Relaxed crystal structures

TiVBr4 (P2/m), relaxed in r2SCAN+U+rVV10:
{"group": "P2/m", "cell": {"a": 6.613, "b": 3.851, "c": 6.216, "beta": 89.61}, "sites": [["Ti", "1a", 0, 0, 0], ["V", "1e", 0.5, 0.5, 0], ["Br", "2m", 0.3402, 0, 0.2408], ["Br", "2n", 0.8272, 0.5, 0.245]]}

VBr3 (C2/m), relaxed in r2SCAN+U+rVV10:
{"group": "C2/m", "cell": {"a": 6.432, "b": 11.094, "c": 6.532, "beta": 108.23}, "sites": [["V", "4g", 0, 0.1663, 0], ["Br", "4i", 0.2235, 0, 0.2374], ["Br", "8j", 0.2553, 0.3225, 0.2371]]}
